Relaxed structures from a DFT study of the ligand transfer F* + AlCl(CH3)2 → CH3* + AlFCl(CH3), which hands CH3 to a top Zn atom (originally bonded to 4 F and 1 O) on fluorinated wurtzite ZnO(10-10), with 11.9 F per nm²

They can include metastable forms and reference structures, such as a clean host or a free molecule. Learned potentials proposed many of the starting structures, and made any amorphous part.

A slab (1 Al, 2 C, 1 Cl, 32 F, 6 H, 48 O and 64 Zn atoms), relaxed in r2SCAN+rVV10 with the first 72 atoms held:
154
Lattice="12.232 0 0 -5.4269 10.9622 0 0 0 30" pbc="T T F"
F 7.604 2.604 6
F 3.189 5.344 6
F -1.225 8.085 6
F 6.592 10.825 6
F 5.708 0.108 6.566
F 1.293 2.848 6.566
F 9.11 5.589 6.566
F 4.696 8.329 6.566
Zn 0.763 1.065 7.164
Zn 8.58 3.806 7.164
Zn 4.166 6.546 7.164
Zn -0.249 9.287 7.164
Zn 6.806 1.475 7.353
Zn 2.391 4.216 7.353
Zn -2.023 6.957 7.353
Zn 5.794 9.697 7.353
O 2.419 0.333 7.753
O 10.237 3.073 7.753
O 5.822 5.814 7.753
O 1.407 8.554 7.753
F 8.484 0.379 7.923
F 4.069 3.119 7.923
F -0.345 5.86 7.923
F 7.472 8.6 7.923
O 11.643 0.29 8.563
Zn 10.093 1.431 8.645
O 7.228 3.031 8.563
Zn 5.678 4.171 8.645
O 2.813 5.771 8.563
Zn 1.264 6.912 8.645
O -1.601 8.512 8.563
Zn -3.151 9.652 8.645
Zn 3.641 1.34 8.679
Zn -0.774 4.081 8.679
Zn 7.043 6.822 8.679
Zn 2.629 9.562 8.679
F 5.519 0.695 8.988
F 1.105 3.436 8.988
F 8.922 6.176 8.988
F 4.507 8.917 8.988
Zn 12.2 0.006 10.413
Zn 7.785 2.747 10.413
Zn 3.371 5.487 10.413
Zn -1.044 8.228 10.413
O 9.46 1.704 10.505
O 5.045 4.444 10.505
O 0.63 7.185 10.505
O -3.784 9.925 10.505
O 3.331 1.725 10.573
O -1.083 4.466 10.573
O 6.734 7.206 10.573
O 2.319 9.947 10.573
Zn 6.114 0.017 10.766
Zn 1.699 2.757 10.766
Zn -2.716 5.498 10.766
Zn 5.102 8.238 10.766
Zn 9.171 0.023 11.44
Zn 10.832 2.724 11.447
Zn 4.756 2.763 11.44
Zn 0.342 5.504 11.44
Zn 6.417 5.465 11.447
Zn -4.073 8.244 11.44
Zn 2.002 8.205 11.447
Zn -2.412 10.946 11.447
O 0.27 1.677 11.48
O 6.446 1.766 11.519
O 8.087 4.417 11.48
O 2.031 4.507 11.519
O -2.384 7.247 11.519
O 3.673 7.158 11.48
O -0.742 9.898 11.48
O 5.433 9.988 11.519
O 2.482 0.288 13.348
O 8.661 0.396 13.307
Zn 0.804 1.33 13.348
O 10.309 3.034 13.347
O 4.243 3.131 13.308
Zn 8.609 4.035 13.331
O 5.883 5.775 13.342
O -0.153 5.878 13.321
Zn 4.198 6.804 13.345
O 1.473 8.511 13.345
O 7.675 8.613 13.316
Zn -0.214 9.543 13.347
Zn 6.981 1.41 13.372
Zn 2.564 4.154 13.378
Zn -1.842 6.897 13.381
Zn 5.997 9.63 13.367
Zn 7.334 6.852 14.033
Zn 2.905 9.603 14.033
Zn 3.908 1.38 14.053
Zn -0.506 4.132 14.067
O 5.549 0.344 14.198
O 1.128 3.085 14.217
O 8.951 5.786 14.155
O 4.542 8.571 14.18
O 11.671 0.338 14.322
O 7.255 3.069 14.342
O 2.845 5.819 14.34
Zn 9.997 1.368 14.417
Zn 5.579 4.109 14.419
Zn 1.169 6.86 14.448
O -1.532 8.547 14.353
Zn -3.214 9.576 14.45
F 3.318 2.059 15.837
F 6.705 7.521 15.804
F 2.304 10.221 15.835
F -1.102 4.852 15.852
Zn 1.433 2.719 16.116
Zn 9.2 5.41 16.058
Zn 4.849 8.194 16.063
Zn 0.417 10.904 16.08
Zn 0.067 0.082 16.171
Zn 7.881 2.782 16.196
Zn 3.478 5.525 16.191
O 9.437 1.647 16.268
O 5.024 4.379 16.272
O 0.669 7.153 16.336
Zn -0.973 8.214 16.266
O -3.819 9.916 16.28
F -2.796 7.307 16.484
F 6.279 1.709 16.884
F 1.838 4.502 16.869
F 5.268 9.959 16.874
O 3.676 7.185 17.045
O -0.798 9.921 17.028
O 0.224 1.716 17.065
O 8.038 4.429 17.079
Zn 7.96 8.322 17.429
Zn 9.032 0.097 17.46
Zn 4.61 2.809 17.47
Zn 0.131 5.6 17.496
Zn 2.037 7.958 17.599
Zn 10.796 2.414 17.67
Zn 6.373 5.163 17.655
Zn -2.445 10.63 17.659
F 3.508 1.448 18.267
F -0.863 4.154 18.295
F 6.891 6.947 18.251
F 2.513 9.713 18.276
F -1.206 7.036 18.386
F 9.84 1.2 18.831
F 5.421 3.935 18.821
F -3.339 9.323 18.806
Cl 1.435 6.532 19.408
H 0.088 9.816 19.427
Al -0.723 7.451 20.034
C -0.368 9.338 20.298
H -1.296 9.874 20.52
H -1.394 5.153 20.916
H 0.305 9.498 21.145
C -1.471 6.179 21.284
H -2.532 6.38 21.463
H -0.972 6.22 22.256

A slab (1 Al, 2 C, 1 Cl, 32 F, 6 H, 48 O and 64 Zn atoms), relaxed in r2SCAN+rVV10 with the first 72 atoms held:
154
Lattice="12.232 0 0 -5.4269 10.9622 0 0 0 30" pbc="T T F"
F 7.604 2.604 6
F 3.189 5.344 6
F -1.225 8.085 6
F 6.592 10.825 6
F 5.708 0.108 6.566
F 1.293 2.848 6.566
F 9.11 5.589 6.566
F 4.696 8.329 6.566
Zn 0.763 1.065 7.164
Zn 8.58 3.806 7.164
Zn 4.166 6.546 7.164
Zn -0.249 9.287 7.164
Zn 6.806 1.475 7.353
Zn 2.391 4.216 7.353
Zn -2.023 6.957 7.353
Zn 5.794 9.697 7.353
O 2.419 0.333 7.753
O 10.237 3.073 7.753
O 5.822 5.814 7.753
O 1.407 8.554 7.753
F 8.484 0.379 7.923
F 4.069 3.119 7.923
F -0.345 5.86 7.923
F 7.472 8.6 7.923
O 11.643 0.29 8.563
Zn 10.093 1.431 8.645
O 7.228 3.031 8.563
Zn 5.678 4.171 8.645
O 2.813 5.771 8.563
Zn 1.264 6.912 8.645
O -1.601 8.512 8.563
Zn -3.151 9.652 8.645
Zn 3.641 1.34 8.679
Zn -0.774 4.081 8.679
Zn 7.043 6.822 8.679
Zn 2.629 9.562 8.679
F 5.519 0.695 8.988
F 1.105 3.436 8.988
F 8.922 6.176 8.988
F 4.507 8.917 8.988
Zn 12.2 0.006 10.413
Zn 7.785 2.747 10.413
Zn 3.371 5.487 10.413
Zn -1.044 8.228 10.413
O 9.46 1.704 10.505
O 5.045 4.444 10.505
O 0.63 7.185 10.505
O -3.784 9.925 10.505
O 3.331 1.725 10.573
O -1.083 4.466 10.573
O 6.734 7.206 10.573
O 2.319 9.947 10.573
Zn 6.114 0.017 10.766
Zn 1.699 2.757 10.766
Zn -2.716 5.498 10.766
Zn 5.102 8.238 10.766
Zn 9.171 0.023 11.44
Zn 10.832 2.724 11.447
Zn 4.756 2.763 11.44
Zn 0.342 5.504 11.44
Zn 6.417 5.465 11.447
Zn -4.073 8.244 11.44
Zn 2.002 8.205 11.447
Zn -2.412 10.946 11.447
O 0.27 1.677 11.48
O 6.446 1.766 11.519
O 8.087 4.417 11.48
O 2.031 4.507 11.519
O -2.384 7.247 11.519
O 3.673 7.158 11.48
O -0.742 9.898 11.48
O 5.433 9.988 11.519
O 2.482 0.287 13.348
O 8.662 0.396 13.306
Zn 0.803 1.328 13.348
O 10.31 3.034 13.348
O 4.243 3.131 13.307
Zn 8.61 4.036 13.331
O 5.883 5.776 13.341
O -0.154 5.878 13.32
Zn 4.198 6.804 13.344
O 1.473 8.512 13.344
O 7.675 8.614 13.316
Zn -0.216 9.543 13.349
Zn 6.983 1.412 13.372
Zn 2.563 4.153 13.378
Zn -1.842 6.897 13.382
Zn 5.997 9.63 13.367
Zn 7.334 6.853 14.033
Zn 2.905 9.604 14.033
Zn 3.908 1.379 14.053
Zn -0.505 4.133 14.067
O 5.55 0.345 14.195
O 1.128 3.084 14.217
O 8.951 5.786 14.156
O 4.542 8.571 14.18
O 11.669 0.339 14.322
O 7.257 3.069 14.343
O 2.844 5.819 14.338
Zn 9.996 1.369 14.419
Zn 5.58 4.109 14.416
Zn 1.168 6.861 14.447
O -1.532 8.546 14.355
Zn -3.214 9.575 14.453
F 3.315 2.056 15.836
F 6.708 7.523 15.803
F 2.304 10.226 15.834
F -1.103 4.856 15.851
Zn 1.431 2.713 16.115
Zn 9.199 5.413 16.06
Zn 4.851 8.194 16.063
Zn 0.42 10.91 16.077
Zn 0.061 0.081 16.172
Zn 7.878 2.788 16.2
Zn 3.479 5.522 16.186
O 9.433 1.649 16.27
O 5.026 4.377 16.267
O 0.671 7.151 16.334
Zn -0.971 8.214 16.271
O -3.823 9.918 16.282
F -2.795 7.308 16.488
F 6.278 1.712 16.889
F 1.838 4.498 16.864
F 5.262 9.96 16.874
O 3.682 7.18 17.043
O -0.803 9.929 17.017
O 0.219 1.717 17.066
O 8.036 4.435 17.084
Zn 7.964 8.325 17.434
Zn 9.024 0.095 17.461
Zn 4.608 2.815 17.472
Zn 0.133 5.595 17.492
Zn 2.041 7.949 17.598
Zn 10.789 2.412 17.672
Zn 6.368 5.171 17.654
Zn -2.447 10.638 17.655
F 6.881 6.958 18.248
F 3.506 1.454 18.268
F -0.872 4.155 18.292
F 2.508 9.706 18.274
F -1.192 7.047 18.385
F 9.827 1.199 18.835
F 5.398 3.959 18.821
F -3.319 9.32 18.806
Cl 1.448 6.508 19.399
H 0.002 9.82 19.382
Al -0.704 7.444 20.038
C -0.317 9.325 20.303
H -1.204 9.853 20.667
H -1.423 5.146 20.875
H 0.474 9.479 21.043
C -1.471 6.164 21.269
H -2.525 6.389 21.459
H -0.967 6.169 22.239

A slab (1 Al, 2 C, 1 Cl, 32 F, 6 H, 48 O and 64 Zn atoms), relaxed in r2SCAN+rVV10 with the first 72 atoms held:
154
Lattice="12.232 0 0 -5.4269 10.9622 0 0 0 30" pbc="T T F"
F 7.604 2.604 6
F 3.189 5.344 6
F -1.225 8.085 6
F 6.592 10.825 6
F 5.708 0.108 6.566
F 1.293 2.848 6.566
F 9.11 5.589 6.566
F 4.696 8.329 6.566
Zn 0.763 1.065 7.164
Zn 8.58 3.806 7.164
Zn 4.166 6.546 7.164
Zn -0.249 9.287 7.164
Zn 6.806 1.475 7.353
Zn 2.391 4.216 7.353
Zn -2.023 6.957 7.353
Zn 5.794 9.697 7.353
O 2.419 0.333 7.753
O 10.237 3.073 7.753
O 5.822 5.814 7.753
O 1.407 8.554 7.753
F 8.484 0.379 7.923
F 4.069 3.119 7.923
F -0.345 5.86 7.923
F 7.472 8.6 7.923
O 11.643 0.29 8.563
Zn 10.093 1.431 8.645
O 7.228 3.031 8.563
Zn 5.678 4.171 8.645
O 2.813 5.771 8.563
Zn 1.264 6.912 8.645
O -1.601 8.512 8.563
Zn -3.151 9.652 8.645
Zn 3.641 1.34 8.679
Zn -0.774 4.081 8.679
Zn 7.043 6.822 8.679
Zn 2.629 9.562 8.679
F 5.519 0.695 8.988
F 1.105 3.436 8.988
F 8.922 6.176 8.988
F 4.507 8.917 8.988
Zn 12.2 0.006 10.413
Zn 7.785 2.747 10.413
Zn 3.371 5.487 10.413
Zn -1.044 8.228 10.413
O 9.46 1.704 10.505
O 5.045 4.444 10.505
O 0.63 7.185 10.505
O -3.784 9.925 10.505
O 3.331 1.725 10.573
O -1.083 4.466 10.573
O 6.734 7.206 10.573
O 2.319 9.947 10.573
Zn 6.114 0.017 10.766
Zn 1.699 2.757 10.766
Zn -2.716 5.498 10.766
Zn 5.102 8.238 10.766
Zn 9.171 0.023 11.44
Zn 10.832 2.724 11.447
Zn 4.756 2.763 11.44
Zn 0.342 5.504 11.44
Zn 6.417 5.465 11.447
Zn -4.073 8.244 11.44
Zn 2.002 8.205 11.447
Zn -2.412 10.946 11.447
O 0.27 1.677 11.48
O 6.446 1.766 11.519
O 8.087 4.417 11.48
O 2.031 4.507 11.519
O -2.384 7.247 11.519
O 3.673 7.158 11.48
O -0.742 9.898 11.48
O 5.433 9.988 11.519
O 2.492 0.274 13.345
O 8.658 0.38 13.319
Zn 0.801 1.289 13.326
O 10.288 3.034 13.336
O 4.255 3.141 13.308
O 5.892 5.787 13.344
O -0.16 5.865 13.316
Zn 4.211 6.827 13.344
O 1.459 8.497 13.345
O 7.661 8.611 13.315
Zn -0.218 9.538 13.349
Zn 6.994 1.423 13.37
Zn 8.611 4.08 13.352
Zn 2.578 4.17 13.377
Zn -1.84 6.885 13.379
Zn 5.978 9.624 13.376
Zn 3.924 1.38 14.019
Zn -0.485 4.098 14.025
O 1.146 3.05 14.144
Zn 7.321 6.864 14.071
Zn 2.882 9.592 14.06
O 5.559 0.343 14.184
O 8.956 5.824 14.228
O 4.536 8.577 14.219
O 11.674 0.331 14.336
O 7.251 3.087 14.336
O 2.858 5.842 14.32
Zn 10.001 1.367 14.409
Zn 5.573 4.128 14.431
Zn 1.165 6.841 14.448
O -1.549 8.537 14.362
Zn -3.227 9.575 14.437
F 3.351 2.024 15.816
F -1.091 4.734 15.809
F 6.688 7.541 15.842
F 2.219 10.103 15.863
Zn 1.457 2.637 16.025
Zn 9.282 5.439 16.124
Zn 4.817 8.228 16.123
Zn 0.41 10.956 16.079
Zn 0.08 0.072 16.192
Zn 7.886 2.814 16.185
Zn 3.469 5.598 16.197
Zn -0.93 8.267 16.236
O 9.443 1.676 16.258
O 5.007 4.438 16.279
O 0.615 7.101 16.335
O -3.812 9.882 16.274
F 1.836 4.469 16.584
F 6.263 1.761 16.866
F -2.566 7.226 16.886
F 5.296 9.979 16.914
O 0.219 1.744 17.04
O 3.531 7.275 17.04
O -0.809 9.962 17.023
O 8.04 4.46 17.063
Zn 0.262 5.523 17.437
Zn 9.12 0.21 17.522
Zn 4.589 2.862 17.464
Zn 8 8.327 17.478
Zn 10.827 2.538 17.629
Zn 1.95 8.132 17.633
Zn 6.387 5.18 17.668
Zn -2.45 10.667 17.664
F 3.487 1.499 18.254
F -1.014 4.332 18.251
F 6.896 6.967 18.268
F 2.655 9.85 18.327
F 5.412 3.968 18.827
F -3.405 9.448 18.827
F 9.907 1.372 18.854
F 1.545 5.275 18.96
Cl 0.398 7.914 19.326
H 3.815 7.45 19.713
Al 1.641 6.245 20.43
C 3.463 6.902 20.593
H 4.154 6.062 20.729
H -0.456 5.164 21.394
H 3.592 7.565 21.453
C 0.48 5.543 21.813
H 0.95 4.718 22.355
H 0.219 6.303 22.555

A slab (1 C, 31 F, 3 H, 48 O and 64 Zn atoms), relaxed in r2SCAN+rVV10 with the first 72 atoms held:
147
Lattice="12.232 0 0 -5.4269 10.9622 0 0 0 30" pbc="T T F"
F 7.604 2.604 6
F 3.189 5.344 6
F -1.225 8.085 6
F 6.592 10.825 6
F 5.708 0.108 6.566
F 1.293 2.848 6.566
F 9.11 5.589 6.566
F 4.696 8.329 6.566
Zn 0.763 1.065 7.164
Zn 8.58 3.806 7.164
Zn 4.166 6.546 7.164
Zn -0.249 9.287 7.164
Zn 6.806 1.475 7.353
Zn 2.391 4.216 7.353
Zn -2.023 6.957 7.353
Zn 5.794 9.697 7.353
O 2.419 0.333 7.753
O 10.237 3.073 7.753
O 5.822 5.814 7.753
O 1.407 8.554 7.753
F 8.484 0.379 7.923
F 4.069 3.119 7.923
F -0.345 5.86 7.923
F 7.472 8.6 7.923
O 11.643 0.29 8.563
Zn 10.093 1.431 8.645
O 7.228 3.031 8.563
Zn 5.678 4.171 8.645
O 2.813 5.771 8.563
Zn 1.264 6.912 8.645
O -1.601 8.512 8.563
Zn -3.151 9.652 8.645
Zn 3.641 1.34 8.679
Zn -0.774 4.081 8.679
Zn 7.043 6.822 8.679
Zn 2.629 9.562 8.679
F 5.519 0.695 8.988
F 1.105 3.436 8.988
F 8.922 6.176 8.988
F 4.507 8.917 8.988
Zn 12.2 0.006 10.413
Zn 7.785 2.747 10.413
Zn 3.371 5.487 10.413
Zn -1.044 8.228 10.413
O 9.46 1.704 10.505
O 5.045 4.444 10.505
O 0.63 7.185 10.505
O -3.784 9.925 10.505
O 3.331 1.725 10.573
O -1.083 4.466 10.573
O 6.734 7.206 10.573
O 2.319 9.947 10.573
Zn 6.114 0.017 10.766
Zn 1.699 2.757 10.766
Zn -2.716 5.498 10.766
Zn 5.102 8.238 10.766
Zn 9.171 0.023 11.44
Zn 10.832 2.724 11.447
Zn 4.756 2.763 11.44
Zn 0.342 5.504 11.44
Zn 6.417 5.465 11.447
Zn -4.073 8.244 11.44
Zn 2.002 8.205 11.447
Zn -2.412 10.946 11.447
O 0.27 1.677 11.48
O 6.446 1.766 11.519
O 8.087 4.417 11.48
O 2.031 4.507 11.519
O -2.384 7.247 11.519
O 3.673 7.158 11.48
O -0.742 9.898 11.48
O 5.433 9.988 11.519
O 2.489 0.303 13.343
O 8.634 0.359 13.303
O 10.279 3.011 13.312
O 4.248 3.139 13.305
Zn 8.616 4.062 13.343
O -0.177 5.834 13.35
O 5.893 5.792 13.34
Zn 4.203 6.819 13.349
O 1.457 8.483 13.343
O 7.675 8.62 13.309
Zn -0.207 9.547 13.348
Zn 0.811 1.349 13.353
Zn 6.98 1.414 13.376
Zn 2.57 4.165 13.378
Zn -1.831 6.898 13.373
Zn 6.001 9.646 13.365
Zn 7.335 6.864 14.037
Zn 3.916 1.391 14.058
Zn -0.533 4.085 14.086
Zn 2.891 9.57 14.053
O 5.549 0.341 14.213
O 1.14 3.1 14.216
O 8.969 5.816 14.211
O 4.561 8.579 14.186
O 11.687 0.347 14.33
O 7.246 3.088 14.323
O 2.861 5.824 14.344
O -1.554 8.554 14.348
Zn 9.988 1.344 14.37
Zn 5.57 4.129 14.415
Zn -3.227 9.6 14.428
Zn 1.169 6.826 14.46
F 3.326 2.082 15.832
F 6.778 7.559 15.822
F -1.362 4.241 15.893
F 2.247 10.093 15.857
Zn 1.463 2.826 16.133
Zn 9.237 5.432 16.096
Zn 4.912 8.25 16.076
Zn 0.425 10.921 16.103
Zn 0.124 0.118 16.183
O 9.358 1.604 16.192
Zn 7.847 2.808 16.178
Zn 3.511 5.594 16.21
Zn -0.91 8.268 16.204
O 5.053 4.425 16.269
O 0.637 7.129 16.318
O -3.785 9.908 16.274
F -2.555 7.209 16.845
F 6.251 1.739 16.87
F 5.317 10.013 16.892
O 0.209 1.798 17.011
F 1.988 4.518 16.954
O 3.685 7.274 17.02
O 8.066 4.425 17.106
O -0.773 9.923 17.075
Zn 10.733 2.507 17.412
Zn 9.072 0.154 17.495
Zn 4.586 2.861 17.459
Zn 8.029 8.328 17.459
Zn 2.072 8.086 17.596
Zn 6.399 5.167 17.669
Zn -2.422 10.657 17.668
Zn 0.244 5.811 17.758
F 3.496 1.486 18.258
H -1.865 4.344 18.32
F 6.946 6.948 18.251
F 2.569 9.827 18.333
C -0.841 4.5 18.712
F 9.865 1.392 18.755
H -0.255 3.572 18.802
F 5.409 3.962 18.823
F -3.388 9.431 18.822
F 1.208 7.046 18.929
H -1.015 4.814 19.743

A molecule (1 Al, 1 C, 1 Cl, 1 F and 3 H atoms), relaxed in r2SCAN+rVV10:
7
pbc="F F F"
F -1.513 0.635 -1.67
Al -0.946 -0.026 -0.277
Cl -2.371 -0.915 0.959
C 0.922 0.056 0.171
H 1.244 -0.834 0.714
H 1.545 0.17 -0.717
H 1.119 0.913 0.82
